Relaxed structures: amorphous SiO2/HfO2 with an oxide layer of 75% Mg and 25% In

Each slab has the added oxide between SiO2 below and HfO2 above. Learned potentials melted, quenched and relaxed it. DFT then relaxed only its middle, for up to 12 steps.

A slab (Hf24In2Mg6O105Si24), relaxed in r2SCAN:
161
Lattice="10.5 0 0 0 10.5 0 0 0 28" pbc="T T F"
O 1.267 0.123 5.114
O 0.49 7.967 5.219
O 6.557 0.323 5.309
O 2.345 2.781 5.287
O 3.813 0.568 5.426
O 9.202 10.196 5.355
O 9.549 5.747 5.607
Si 2.338 1.19 5.744
O 5.148 8.707 5.715
Si 0.176 9.542 5.687
O 1.743 5.409 5.772
O 7.135 4.186 5.933
O 4.388 4.452 6
Si 0.481 6.482 6.005
O 7.004 6.656 6.028
Si 5.132 10.328 5.972
Si 2.765 4.144 6.142
Si 7.849 10.387 6.24
Si 8.097 5.47 6.308
Si 6.256 7.944 6.647
Si 5.749 4.013 6.823
O 7.51 8.94 6.911
O 1.971 1.234 7.328
O 0.181 9.492 7.301
O 5.652 2.505 7.377
O 7.8 0.941 7.501
O 5.297 0.058 7.598
O 0.517 6.892 7.579
O 2.685 3.723 7.712
O 8.501 5.274 7.883
O 5.387 7.601 7.977
Si 6.307 1.23 8.149
O 5.978 4.854 8.214
Si 0.326 8.301 8.369
Si 2.272 2.344 8.457
Si 5.834 6.311 8.99
O 0.809 2.736 9.11
Si 8.84 5.996 9.303
O 1.462 8.926 9.304
O 9.644 7.485 9.352
O 6.581 1.037 9.736
O 3.326 2.296 9.686
O 8.796 2.261 9.679
O 7.298 6.437 9.749
O 8.827 9.908 9.664
Si 8.162 0.866 10.121
Si 10.113 3.137 10.149
O 9.635 4.756 10.093
O 4.644 6.368 10.061
Si 1.759 8.877 10.912
O 2.242 7.317 11.037
Si 3.572 3.17 11.084
O 5.212 3.259 11.225
O 3.031 4.73 11.178
Si 3.512 6.302 11.213
Si 9.171 9.376 11.192
O 0.236 9.229 11.531
O 2.589 10.101 11.506
O 10.477 2.465 11.56
O 8.464 0.367 11.727
O 8.471 8.177 11.996
Mg 1.33 1.107 12.055
O 2.936 2.272 12.248
O 7.649 3.311 12.591
O 4.183 6.91 12.566
Si 5.962 3.259 12.657
Mg 3.917 0.738 13.125
Mg 9.205 1.57 13.213
O 8.644 5.77 13.163
Si 8.546 7.382 13.418
O 4.811 9.451 13.365
O 5.592 1.918 13.483
O 5.539 4.588 13.489
Si 3.856 8.123 13.642
Si 8.569 4.217 13.664
O 0.358 0.659 13.764
O 9.862 3.385 14.046
O 7.045 7.638 14.045
O 2.329 8.398 13.95
O 9.58 7.94 14.512
Mg 0.7 9.334 14.54
In 6.496 9.669 14.635
O 7.892 0.764 14.78
O 2.919 0.951 14.81
Hf 6.072 5.946 14.832
Mg 1.08 2.089 14.91
O 7.615 4.224 15.022
O 4.568 7.412 14.98
Mg 6.514 2.288 15.188
O 5.175 9.991 16.251
O 5.06 5.363 16.427
O 7.377 6.329 16.427
O 10.196 9.514 16.447
O 10.064 2.305 16.487
O 4.864 2.461 16.494
Hf 3.542 0.687 16.63
O 2.191 2.617 16.595
O 9.936 5.811 16.599
O 7.613 9.299 16.58
O 2.374 5.747 16.678
O 2.397 9.402 16.658
In 3.434 7.589 16.751
Hf 8.974 7.683 16.768
Hf 8.82 0.604 16.866
O 7.543 2.355 16.864
Hf 8.9 4.053 16.89
Hf 3.592 4.089 17.105
O 5.102 7.683 18.022
Hf 0.929 5.884 18.137
Hf 6.254 5.959 18.142
Hf 1.008 9.429 18.143
Hf 6.178 9.445 18.104
Hf 0.913 2.342 18.188
O 10.334 7.687 18.245
Hf 6.066 2.333 18.252
O 5.013 0.645 18.442
O 10.266 0.628 18.388
O 10.32 4.08 18.37
O 2.318 0.721 18.499
O 7.642 4.339 18.48
O 7.595 0.538 18.563
O 5.027 4.116 18.557
O 2.28 7.615 18.618
O 7.635 7.628 18.586
O 2.318 4.128 18.675
O 1.205 2.402 20.262
O 6.451 2.408 20.268
O 1.196 5.906 20.266
O 6.448 5.902 20.253
O 1.198 9.397 20.268
O 6.451 9.398 20.261
O 3.729 2.401 20.461
O 8.978 2.405 20.456
O 3.723 5.902 20.454
O 8.976 5.905 20.465
O 3.726 9.4 20.456
O 8.977 9.406 20.469
Hf 2.614 0.651 20.747
Hf 2.613 4.151 20.745
Hf 7.862 4.155 20.746
Hf 2.608 7.652 20.75
Hf 7.864 7.654 20.746
Hf 7.865 0.655 20.752
Hf 10.448 2.404 21.845
Hf 5.199 5.901 21.838
Hf 5.197 9.399 21.843
Hf 5.197 2.402 21.85
Hf 10.447 5.903 21.853
Hf 10.449 9.403 21.855
O 1.242 0.653 22.218
O 6.49 0.651 22.219
O 1.242 4.155 22.218
O 6.491 4.158 22.218
O 6.49 7.648 22.214
O 1.241 7.654 22.228
O 4.051 0.65 22.274
O 9.302 0.66 22.28
O 4.051 4.153 22.271
O 9.3 4.152 22.275
O 4.05 7.652 22.27
O 9.299 7.655 22.28

A slab (Hf24In2Mg6O105Si24), relaxed in r2SCAN:
161
Lattice="10.5 0 0 0 10.5 0 0 0 28" pbc="T T F"
O 7.506 3.908 5.072
O 10.264 2.8 5.35
O 5.923 6.235 5.262
Si 6.281 4.722 5.833
Si 8.931 3.667 5.858
O 4.933 3.802 5.905
O 3.517 6.931 5.891
O 5.306 8.948 5.904
O 1.143 0.468 5.98
O 2.437 2.69 5.986
Si 5.055 7.336 6.128
O 4.754 1.205 6.198
O 9.44 5.187 6.168
Si 0.943 2.064 6.265
O 1.452 8.335 6.386
Si 3.985 2.627 6.535
O 1.377 5.684 6.711
Si 2.263 7.018 6.894
Si 4.836 10.209 6.862
Si 1.723 9.815 6.965
O 8.547 2.899 7.241
O 6.855 5.044 7.323
O 3.308 9.922 7.29
Si 10.419 5.594 7.389
O 5.298 7.05 7.715
O 0.447 2.175 7.835
O 3.798 2.827 8.139
O 10.167 6.987 8.166
O 5.816 10.239 8.168
Si 6.586 6.3 8.307
Si 9.658 3 8.42
O 7.691 7.498 8.372
O 1.031 9.946 8.386
O 2.628 7.058 8.474
O 10.247 4.505 8.572
Si 9.071 7.48 9.236
O 6.062 2.49 9.393
Si 5.849 0.85 9.46
O 6.277 5.401 9.643
O 9.475 8.963 9.683
In 2.937 3.725 9.766
Si 0.475 9.534 9.823
O 9.466 2.364 9.884
Si 2.642 7.287 10.036
O 4.454 0.403 10.251
O 7.075 0.386 10.387
Si 6.102 3.87 10.371
O 3.926 8.183 10.436
O 9.131 6.437 10.485
O 1.386 8.297 10.5
O 2.665 5.793 10.64
O 0.519 0.332 10.756
O 1.457 2.875 10.934
Si 0.108 1.897 10.973
O 4.574 3.99 11.004
Si 4.295 9.572 11.187
O 7.144 3.815 11.546
O 5.699 9.251 11.902
Si 6.963 10.354 11.914
Si 9.569 6.289 12.035
Mg 4.008 5.519 12.221
O 3.018 9.895 12.196
O 8.322 9.723 12.329
O 10.194 2.101 12.506
O 10.364 4.994 12.664
O 10.257 7.614 12.652
Mg 1.517 8.327 12.729
O 6.288 0.975 12.935
O 8.274 6.3 13.05
O 2.965 7.079 13.105
Mg 7.154 4.646 13.232
Hf 1.062 3.296 13.331
O 2.645 4.608 13.491
Mg 8.491 8.334 13.517
Si 2.795 0 13.711
O 2.435 1.594 13.828
O 5.643 5.734 13.837
Si 2.52 6.069 14.293
O 1.605 9.573 14.309
Si 5.858 0.507 14.435
O 4.274 10.277 14.454
Hf 9.672 5.771 14.75
O 6.979 9.864 14.82
O 8.102 4.407 14.936
O 1.084 6.456 14.896
O 0.379 3.861 15.071
Si 5.294 6.15 15.348
O 5.497 1.75 15.384
O 3.696 6.009 15.411
O 8.827 7.685 15.375
Mg 3.552 1.71 15.507
O 5.66 7.555 16.176
Hf 7.809 9.086 16.512
In 0.966 9.29 16.465
O 5.851 5.114 16.579
O 2.776 0.149 16.688
O 2.477 2.757 16.7
O 9.549 10.166 16.733
O 9.601 5.381 16.805
O 2.576 8.035 16.755
Hf 7.866 4.013 16.883
Hf 4.224 9.128 17.126
O 6.046 10.023 17.139
O 9.41 2.728 17.166
Hf 0.785 3.867 17.175
O 2.358 5.172 17.241
Mg 4.001 4.015 17.413
O 6.871 2.605 17.71
O 7.732 7.704 18.061
O 0.481 7.752 18.051
Hf 5.924 6.452 18.33
Hf 2.33 6.723 18.34
Hf 5.943 1.102 18.417
Hf 9.671 1.076 18.351
Hf 2.541 1.342 18.369
O 4.306 2.334 18.408
Hf 9.456 6.584 18.432
O 4.317 7.696 18.528
O 0.842 2.453 18.639
O 7.708 5.18 18.711
O 7.87 0.182 18.849
O 4.142 10.334 18.846
O 0.831 10.441 18.761
O 4.428 5.199 18.883
O 0.579 5.255 18.893
O 2.515 1.126 20.493
O 6.016 1.13 20.493
O 9.516 1.125 20.494
O 2.514 6.373 20.477
O 6.011 6.377 20.476
O 9.518 6.374 20.48
O 2.515 3.844 20.678
O 6.016 3.849 20.68
O 9.519 3.844 20.676
O 2.514 9.099 20.684
O 6.016 9.102 20.688
O 9.514 9.098 20.684
Hf 0.767 4.961 20.959
Hf 4.265 4.96 20.958
Hf 7.768 4.96 20.956
Hf 0.765 10.213 20.976
Hf 4.265 10.213 20.975
Hf 7.766 10.214 20.977
Hf 2.515 2.376 22.075
Hf 6.017 2.378 22.075
Hf 9.518 2.378 22.074
Hf 2.514 7.62 22.066
Hf 6.014 7.62 22.066
Hf 9.515 7.622 22.067
O 0.768 6.324 22.436
O 4.263 6.323 22.434
O 7.763 6.326 22.43
O 0.768 1.079 22.452
O 4.266 1.078 22.451
O 7.766 1.081 22.452
O 0.765 3.523 22.494
O 4.264 3.521 22.491
O 7.769 3.523 22.49
O 0.763 8.766 22.497
O 4.263 8.764 22.495
O 7.766 8.766 22.499

A slab (Hf24In2Mg6O105Si24), relaxed in r2SCAN:
161
Lattice="10.5 0 0 0 10.5 0 0 0 28" pbc="T T F"
O 0.204 5.249 5.135
O 2.096 7.242 5.268
O 9.776 2.42 5.39
O 7.091 1.838 5.535
O 10 7.893 5.49
O 7.37 8.236 5.473
O 4.869 7.239 5.604
O 8.949 10.359 5.599
Si 0.604 6.722 5.755
Si 8.625 1.405 6.021
Si 10.411 3.842 5.972
O 4.255 3.054 6.14
Si 3.409 7.758 6.113
Si 8.78 8.806 6.072
O 3.461 9.398 6.137
Si 6.324 7.329 6.326
Si 5.748 2.313 6.423
O 7.015 5.874 6.515
O 1.421 3.504 6.555
O 5.224 0.851 6.944
O 9.135 4.276 6.884
O 2.651 1.291 7.131
Si 2.862 2.906 7.061
Si 3.783 0.12 7.168
O 6.499 3.457 7.295
Si 7.624 4.631 7.339
O 0.657 6.54 7.373
O 3.221 7.095 7.591
O 8.755 1.414 7.665
O 8.639 8.682 7.72
O 6.136 8.044 7.789
Si 1.826 6.92 8.414
O 3.176 3.6 8.52
O 3.758 9.966 8.629
Si 7.291 8.768 8.68
O 7.843 4.937 8.903
O 7.026 10.352 8.927
Si 8.031 1.173 9.14
O 1.644 8.36 9.155
O 1.79 5.627 9.447
Si 2.668 9.51 9.729
O 7.349 2.548 9.802
Si 2.522 4.195 9.843
O 7.537 7.943 10.049
O 1.855 0.303 10.236
O 9.127 0.688 10.221
Si 7.893 4.093 10.271
O 1.746 2.932 10.557
O 3.724 4.631 10.817
O 3.506 8.866 10.97
O 9.227 3.859 11.055
O 7.092 5.431 11.153
Si 7.749 6.952 11.307
Si 1.781 1.492 11.361
O 9.389 6.769 11.63
Si 9.516 0.444 11.773
O 9.717 9.336 11.942
O 1.348 7.824 11.986
O 0.343 1.3 12.106
Mg 10.323 4.862 12.199
Si 2.914 8.076 12.248
Si 3.235 5.072 12.304
O 3.705 6.668 12.441
O 2.928 1.256 12.482
O 1.692 4.864 12.55
Si 10.304 7.931 12.468
O 6.984 7.577 12.625
O 8.348 0.752 12.855
Mg 5.975 5.667 13.098
O 4.351 4.367 13.243
O 5.833 0.846 13.388
O 7.287 4.215 13.458
Mg 7.206 2.198 13.621
O 3.265 8.89 13.615
In 7.109 9.594 13.606
O 10.159 7.592 13.982
Hf 3.997 0.568 14.051
O 9.853 4.477 14.226
Si 8.241 4.354 14.749
O 5.096 6.229 14.941
O 5.43 9.439 14.988
O 3.934 2.248 15.19
O 1.222 2.839 15.161
Si 0.66 4.319 15.241
O 1.803 5.498 15.242
In 3.989 4.356 15.268
Hf 4.225 7.947 15.26
O 8.048 9.103 15.407
O 7.906 2.97 15.512
O 7.989 5.766 15.518
Mg 9.216 7.494 15.586
O 2.966 0.002 15.813
Hf 2.346 1.848 16.496
O 0.082 4.588 16.79
O 2.952 7.634 16.82
O 5.497 4.228 16.934
O 0.328 7.668 16.963
O 5.565 7.779 17.019
O 0.832 0.632 17.09
O 2.826 4.161 17.11
Hf 7.043 9.356 17.108
O 6.22 0.694 17.186
Hf 6.761 5.905 17.228
Mg 1.852 9.398 17.211
Mg 7.046 2.632 17.341
Hf 1.706 6.012 17.331
O 8.097 7.43 17.603
O 7.961 4.67 18.146
O 3.439 2.066 18.229
O 8.78 2.226 18.182
O 8.713 9.763 18.221
O 3.442 9.586 18.497
Hf 4.806 0.641 18.64
Hf 10.071 0.776 18.584
Hf 9.746 3.993 18.59
Hf 4.303 4.072 18.593
Hf 9.765 7.932 18.627
Hf 4.314 7.759 18.656
O 3.175 5.994 18.785
O 0.335 5.966 18.999
O 5.717 5.976 19.031
O 0.627 2.526 19.125
O 5.779 2.543 19.103
O 5.919 9.33 19.092
O 0.618 9.396 19.103
O 4.637 0.7 20.729
O 9.889 0.701 20.728
O 4.637 4.201 20.731
O 9.888 4.2 20.726
O 4.638 7.699 20.727
O 9.887 7.706 20.727
O 1.917 0.705 20.922
O 7.166 0.698 20.928
O 1.916 4.204 20.924
O 7.164 4.197 20.924
O 1.915 7.706 20.92
O 7.165 7.702 20.926
Hf 6.05 2.447 21.214
Hf 0.802 2.454 21.211
Hf 6.051 5.949 21.213
Hf 0.802 5.955 21.208
Hf 0.799 9.455 21.209
Hf 6.051 9.45 21.214
Hf 3.385 0.701 22.314
Hf 8.639 0.699 22.316
Hf 3.388 4.202 22.316
Hf 8.639 4.199 22.311
Hf 3.385 7.703 22.311
Hf 8.638 7.702 22.314
O 2.24 2.454 22.74
O 4.682 2.45 22.688
O 7.492 2.45 22.741
O 9.933 2.453 22.684
O 7.494 5.949 22.736
O 2.242 5.955 22.735
O 4.684 5.954 22.687
O 9.934 5.954 22.681
O 2.235 9.454 22.738
O 4.676 9.45 22.681
O 7.487 9.451 22.746
O 9.929 9.455 22.683

A slab (Hf24In2Mg6O105Si24), relaxed in r2SCAN:
161
Lattice="10.5 0 0 0 10.5 0 0 0 28" pbc="T T F"
O 5.003 0.852 5.145
O 7.592 0.254 5.155
O 8.409 8.034 5.16
O 2.281 0.068 5.431
O 10.147 10.115 5.381
O 7.334 5.437 5.532
O 4.732 4.597 5.595
O 6.743 2.852 5.7
Si 8.635 9.6 5.682
Si 6.46 1.243 5.815
Si 3.574 0.929 5.943
O 3.147 2.494 5.898
O 2.041 4.934 5.868
O 9.927 5.965 5.965
Si 8.407 6.592 5.99
Si 6.264 4.363 6.15
Si 3.355 4.049 6.283
Si 0.918 10.482 6.329
Si 0.693 5.272 6.736
O 0.814 1.424 7.052
O 8.428 9.501 7.291
O 3.861 0.274 7.419
O 6.341 0.931 7.407
O 0.218 3.897 7.401
O 7.872 6.981 7.482
O 0.94 9.397 7.533
O 5.873 8.886 7.598
O 6.105 4.55 7.782
O 3.555 4.084 7.909
O 1.153 6.205 7.964
Si 7.405 8.448 7.987
Si 0.314 2.493 8.142
Si 5.293 10.36 8.06
Si 1.093 7.89 8.363
O 9.287 2.164 8.535
Si 4.897 4.13 8.822
O 10.237 7.968 9.316
O 2.417 8.125 9.278
O 5.174 2.706 9.498
O 1.14 2.799 9.489
O 7.599 8.255 9.571
O 5.31 10.318 9.648
Mg 8.742 6.37 9.837
O 9.373 0.049 10.045
Si 8.919 1.609 10.049
O 4.88 5.261 9.968
O 9.982 4.941 10.148
O 7.365 1.722 10.489
Si 9.986 9.14 10.5
Si 0.277 3.664 10.642
Si 5.95 2.395 10.891
Si 2.375 8.554 10.851
O 1.008 9.391 11.049
O 9.742 2.472 11.147
O 7.189 6.091 11.109
Si 4.966 10.287 11.218
Si 5.801 5.331 11.32
O 3.557 9.528 11.344
Mg 7.285 7.993 11.607
O 5.029 1.331 11.709
O 6.075 3.769 11.738
O 2.458 7.173 11.711
O 9.203 8.468 11.721
O 1.404 3.934 11.78
O 6.058 9.505 12.13
O 4.888 6.198 12.364
Si 3.412 6.595 12.888
Si 1.591 4.066 13.363
Mg 9.926 8.84 13.517
O 2.759 5.297 13.641
O 7.377 7.811 13.742
O 2.506 2.868 14.041
O 3.514 7.767 13.998
O 1.235 9.515 14.007
Hf 6.686 9.653 14.112
O 0.345 4.422 14.231
O 8.608 10.339 14.259
O 10.012 7.251 14.581
O 3.555 10.298 14.641
O 5.355 4.207 14.678
Si 2.604 8.977 14.652
Mg 1.863 1.067 14.781
O 6.119 1.035 14.886
In 8.117 6.231 14.956
O 0.017 1.509 15.173
O 8.245 4.165 15.314
Hf 3.547 4.068 15.474
Si 9.255 0.615 15.575
Hf 6.598 3.002 15.575
O 5.731 9.027 15.713
Mg 10.27 3.478 15.783
O 2.26 8.395 16.164
Hf 4.675 0.416 16.323
O 8.258 1.668 16.356
O 4.525 2.504 16.416
Hf 0.265 7.408 16.391
O 6.526 6.345 16.493
O 9.534 9.802 16.54
O 2.048 3.395 16.671
O 2.456 0.687 16.772
O 3.761 5.79 16.755
O 8.995 6.677 16.938
Hf 4.959 7.506 16.911
O 1 5.788 17.153
O 6.597 3.482 17.58
O 4.289 9.401 17.658
O 10.262 2.862 17.79
O 5.914 0.805 18.029
Hf 1.673 2.175 18.188
O 0.657 8.367 18.206
Hf 2.321 9.591 18.212
Hf 8.366 2.61 18.278
Hf 7.598 6.313 18.31
Hf 2.48 5.818 18.356
Hf 9.641 9.641 18.533
In 4.959 2.564 18.602
O 5.966 7.612 18.592
O 0.724 0.407 18.656
O 3.144 7.626 18.891
O 8.542 0.763 19.05
O 3.314 4.042 18.974
O 8.437 4.517 19.02
Mg 5.831 9.583 19.045
O 3.295 1.002 19.057
O 8.547 7.974 19.057
O 1.923 2.559 20.614
O 7.172 2.563 20.625
O 1.92 6.064 20.618
O 7.168 6.065 20.631
O 1.919 9.555 20.614
O 7.166 9.558 20.627
O 4.452 2.559 20.815
O 9.699 2.561 20.819
O 4.45 6.059 20.812
O 9.697 6.06 20.819
O 4.448 9.556 20.82
O 9.695 9.556 20.823
Hf 3.338 0.807 21.097
Hf 8.587 0.808 21.108
Hf 3.336 4.308 21.096
Hf 8.584 4.309 21.111
Hf 3.333 7.807 21.099
Hf 8.581 7.809 21.113
Hf 0.677 2.557 22.202
Hf 5.921 2.557 22.208
Hf 0.671 6.057 22.204
Hf 5.916 6.058 22.212
Hf 0.675 9.555 22.204
Hf 5.92 9.556 22.212
O 1.97 0.805 22.568
O 4.774 0.809 22.631
O 7.217 0.81 22.58
O 10.03 0.808 22.631
O 1.97 4.304 22.571
O 4.773 4.311 22.628
O 7.216 4.305 22.586
O 10.029 4.311 22.633
O 1.97 7.81 22.578
O 4.773 7.805 22.631
O 7.216 7.812 22.591
O 10.027 7.805 22.635

A slab (Hf24In2Mg6O105Si24), relaxed in r2SCAN:
161
Lattice="10.5 0 0 0 10.5 0 0 0 28" pbc="T T F"
O 1.678 7.81 5.082
O 2.26 10.498 5.315
O 1.025 2.388 5.525
O 9.948 6.637 5.548
O 1.518 5.007 5.58
O 4.038 8.484 5.734
Si 2.509 8.99 5.84
O 7.526 5.428 5.853
Si 1.042 6.544 5.864
Si 2.102 1.363 6.19
O 3.497 2.172 6.18
O 5.216 6.1 6.215
O 5.687 0.768 6.34
O 5.747 3.474 6.255
Si 0.705 3.779 6.3
O 9.637 4.157 6.273
Si 9.001 5.64 6.402
Si 6.244 4.941 6.701
Si 4.938 7.596 6.743
Si 4.978 2.168 6.795
O 6.199 8.6 7.015
O 2.074 9.091 7.393
O 1.365 6.654 7.463
Si 6.011 10.142 7.482
O 1.629 1.094 7.739
O 0.963 3.523 7.902
O 8.922 6.267 7.894
O 7.383 0.137 8.149
O 4.189 7.248 8.111
O 9.574 1.588 8.198
O 6.573 4.87 8.308
O 4.911 2.234 8.438
Si 1.471 7.997 8.388
Si 0.591 2.062 8.542
O 4.709 10.22 8.507
O 10.448 8.305 8.815
Si 8.236 1.189 9.017
Si 9.266 7.251 9.138
O 7.279 2.434 9.221
Si 4.626 1.016 9.514
Si 6.952 3.941 9.565
O 7.937 7.983 9.63
Si 3.891 7.33 9.679
O 2.372 7.919 9.743
O 0.681 2.223 10.125
O 3.773 5.743 10.057
O 3.323 1.611 10.332
O 8.303 4.377 10.302
O 8.521 0.383 10.394
O 9.911 6.384 10.389
O 5.713 3.977 10.624
O 4.959 8.014 10.629
O 5.59 0.538 10.779
Si 4.47 4.831 11.131
Si 9.052 5.384 11.293
In 6.849 7.926 11.285
Si 3.18 2.288 11.803
O 3.205 3.951 11.775
Si 8.959 0.235 11.913
Mg 0.168 2.353 11.914
O 0.012 0.214 12.12
O 7.863 6.199 12.072
Si 4.921 0.414 12.295
O 9.909 4.549 12.392
O 3.6 10.073 12.355
O 8.584 1.739 12.547
O 4.876 5.642 12.491
O 4.571 2.006 12.608
Mg 1.737 10.116 12.644
O 8.145 9.512 12.669
O 1.959 1.885 12.797
O 1.339 6.323 13.248
O 5.99 0.028 13.452
O 6.387 7.878 13.473
In 6.683 5.735 13.748
O 7.102 3.559 13.793
Hf 3.209 5.342 13.756
Si 8.392 2.54 13.938
Si 6.987 9.326 13.902
O 1.307 8.975 14.105
O 9.835 3.043 14.426
Hf 10.389 5.007 14.364
Si 1.602 7.488 14.42
O 1.794 4.13 14.48
Mg 2.392 2.311 14.793
O 3.138 6.995 14.817
O 4.844 4.771 15.005
O 8.365 5.66 15.036
O 7.768 1.65 15.142
O 4.272 1.784 15.239
Hf 5.954 2.751 15.375
O 7.384 9.477 15.439
O 0.621 6.716 15.546
O 2.329 1.817 16.716
O 10.036 4.669 16.809
O 2.625 9.767 16.837
Hf 7.967 0.383 16.864
O 6.319 4.016 16.914
O 2.735 4.474 16.916
O 9.849 10.15 16.921
Hf 4.069 0.692 17.021
O 6.068 1.252 16.968
Hf 4.607 5.446 17.11
Hf 7.939 5.674 17.076
Hf 1.276 5.865 17.316
Mg 1.014 0.545 17.37
O 6.155 6.731 17.397
O 3.231 6.865 17.623
O 8.788 7.284 17.67
O 8.412 2.048 17.919
Hf 2.561 3.116 18.424
Hf 9.738 3.367 18.448
O 0.892 7.471 18.383
Hf 2.695 8.612 18.419
Hf 9.789 8.771 18.411
Mg 6.267 8.419 18.548
O 4.175 1.919 18.566
O 0.783 2.124 18.593
Mg 6.052 2.868 18.603
O 4.551 9.568 18.648
O 7.856 9.721 18.663
O 4.482 4.533 18.868
O 1.044 4.662 18.94
O 8.147 4.691 18.863
O 1.051 9.873 18.96
O 2.738 3.397 20.543
O 6.24 3.397 20.544
O 9.74 3.398 20.546
O 2.74 8.647 20.532
O 6.237 8.649 20.532
O 9.74 8.652 20.53
O 2.739 0.673 20.727
O 6.239 0.673 20.73
O 9.739 0.678 20.728
O 2.74 5.921 20.738
O 6.24 5.921 20.736
O 9.74 5.924 20.726
Hf 0.989 4.806 21.027
Hf 4.489 4.807 21.028
Hf 7.99 4.806 21.028
Hf 0.988 10.058 21.014
Hf 4.488 10.057 21.012
Hf 7.989 10.06 21.013
Hf 2.739 2.139 22.122
Hf 6.239 2.139 22.124
Hf 9.74 2.14 22.126
Hf 2.74 7.395 22.119
Hf 6.241 7.396 22.119
Hf 9.74 7.394 22.113
O 0.989 0.99 22.545
O 4.488 0.99 22.543
O 7.989 0.99 22.547
O 0.991 3.432 22.499
O 4.488 3.432 22.497
O 7.988 3.432 22.5
O 0.985 6.245 22.548
O 7.993 6.246 22.548
O 0.988 8.685 22.485
O 4.487 8.686 22.486
O 7.986 8.685 22.482
O 4.49 6.245 22.551

A slab (Hf24In2Mg6O105Si24), relaxed in r2SCAN:
161
Lattice="10.5 0 0 0 10.5 0 0 0 28" pbc="T T F"
O 0.426 2.668 5.007
O 3.056 2.138 5.13
O 5.72 2.302 5.072
O 8.345 2.953 5.16
O 6.562 4.777 5.638
Si 6.883 3.196 5.768
Si 4.426 1.811 5.92
Si 9.728 3.36 5.868
Si 1.737 2.535 5.963
O 10.031 4.957 5.993
O 4.343 6.039 5.962
O 3.531 8.483 6.041
O 1.696 6.511 6.141
O 4.562 0.267 6.297
Si 3.181 6.99 6.542
O 1.871 3.975 6.732
Si 5.746 5.693 6.687
Si 0.891 5.282 6.833
O 1.403 1.349 7.039
O 6.633 6.939 7.175
Si 4.098 9.515 7.163
O 4.299 2.592 7.344
O 6.863 2.815 7.362
O 9.836 2.84 7.422
O 9.449 0.381 7.897
Si 0.095 1.511 7.995
O 5.412 4.876 8.048
O 5.341 8.984 8.053
Si 5.512 3.273 8.163
O 3.284 7.019 8.177
O 7.892 8.933 8.225
O 2.936 9.624 8.315
O 0.522 5.616 8.371
Si 6.588 8.017 8.379
Si 8.397 10.255 9.009
O 7.004 0.664 9.132
Si 2.742 8.245 9.142
O 0.561 1.771 9.518
O 1.206 7.886 9.508
O 5.735 2.849 9.721
Si 0.72 6.367 9.775
O 8.538 2.591 9.918
O 6.484 7.377 9.88
Si 7.071 1.938 10.103
Si 10.022 2.444 10.537
O 3.559 8.383 10.504
O 8.927 10.213 10.506
O 9.806 6.407 10.598
O 1.841 5.609 10.737
O 10.446 3.977 10.77
O 3.962 0.522 11.244
Si 9.543 5.113 11.54
Si 6.212 7.487 11.47
Si 4.074 9.486 11.575
O 6.885 1.786 11.712
O 5.181 6.296 11.917
O 5.613 8.958 11.869
O 10.108 1.729 11.994
Mg 4.898 2 11.957
O 8.16 4.618 12.024
Si 1.688 4.826 12.16
Mg 8.524 0.526 12.266
O 7.534 7.331 12.406
O 1.988 3.258 12.47
O 0.204 5.29 12.826
O 3.238 9.105 12.929
O 4.908 3.925 13.112
Si 4.49 5.518 13.139
O 2.799 5.628 13.101
Mg 7.323 3.358 13.196
Hf 1.012 1.716 13.472
O 7.944 9.701 13.503
Si 7.944 8.092 13.786
O 5.149 1.381 13.861
O 8.023 1.823 14.222
O 10.303 0.298 14.258
O 9.418 7.589 14.274
O 2.493 0.641 14.404
Si 3.066 9.577 14.457
Mg 9.806 5.706 14.557
O 4.634 6.26 14.58
In 6.279 10.33 14.608
O 8.131 4.811 14.746
O 0.223 2.868 14.873
Hf 4.364 2.737 15.046
O 6.861 8.072 14.972
Mg 0.085 8.996 14.954
O 1.984 8.45 15.051
In 2.623 6.329 15.331
O 4.457 9.396 15.293
O 5.901 3.708 15.621
O 2.813 4.04 15.556
Hf 9.142 1.2 15.684
Mg 5.284 7.619 15.906
Si 7.342 4.274 15.996
O 0.662 5.681 16.229
O 7.29 0.345 16.496
Hf 1.17 3.469 16.564
O 9.892 9.715 16.637
O 4.194 1.627 16.681
O 8.143 3.075 16.786
O 3.731 6.918 17.045
O 0.085 1.736 17.136
O 7.084 5.364 17.226
O 6.395 8.272 17.761
O 0.023 4.061 18.121
Hf 6.94 10.082 18.249
O 2.212 2.733 18.317
Hf 0.128 6.047 18.294
O 9.183 7.483 18.43
O 1.379 7.795 18.375
Hf 10.443 9.261 18.427
Hf 4.057 1.882 18.561
O 5.608 3.01 18.704
Hf 7.546 3.451 18.709
Hf 7.132 6.686 18.703
Hf 3.282 6.989 18.899
O 5.222 0.197 19.113
Hf 0.294 2.138 19.061
O 1.297 0.2 19.16
O 1.959 5.529 19.188
O 8.708 10.111 19.173
O 8.789 2.148 19.303
O 8.58 5.193 19.266
O 5.234 6.155 19.277
O 0.007 3.761 20.824
O 3.509 3.761 20.821
O 7.017 3.759 20.824
O 0.007 9.013 20.813
O 3.508 9.014 20.814
O 7.012 9.008 20.816
O 0.007 1.04 21.008
O 3.511 1.04 21.01
O 7.01 1.036 21.005
O 0.005 6.287 21.016
O 3.507 6.286 21.017
O 7.01 6.285 21.016
Hf 1.755 5.172 21.306
Hf 5.258 5.174 21.308
Hf 8.757 5.168 21.311
Hf 1.757 10.425 21.294
Hf 5.259 10.422 21.297
Hf 8.758 10.419 21.294
Hf 0.007 2.504 22.403
Hf 3.51 2.508 22.403
Hf 7.011 2.501 22.403
Hf 0.006 7.761 22.4
Hf 3.505 7.761 22.4
Hf 7.008 7.758 22.402
O 1.758 1.358 22.822
O 5.262 1.358 22.826
O 8.756 1.353 22.824
O 1.759 3.799 22.778
O 5.257 3.8 22.777
O 8.758 3.796 22.786
O 1.755 6.612 22.83
O 5.257 6.614 22.83
O 8.755 6.609 22.833
O 1.754 9.053 22.766
O 5.254 9.054 22.772
O 8.758 9.051 22.772
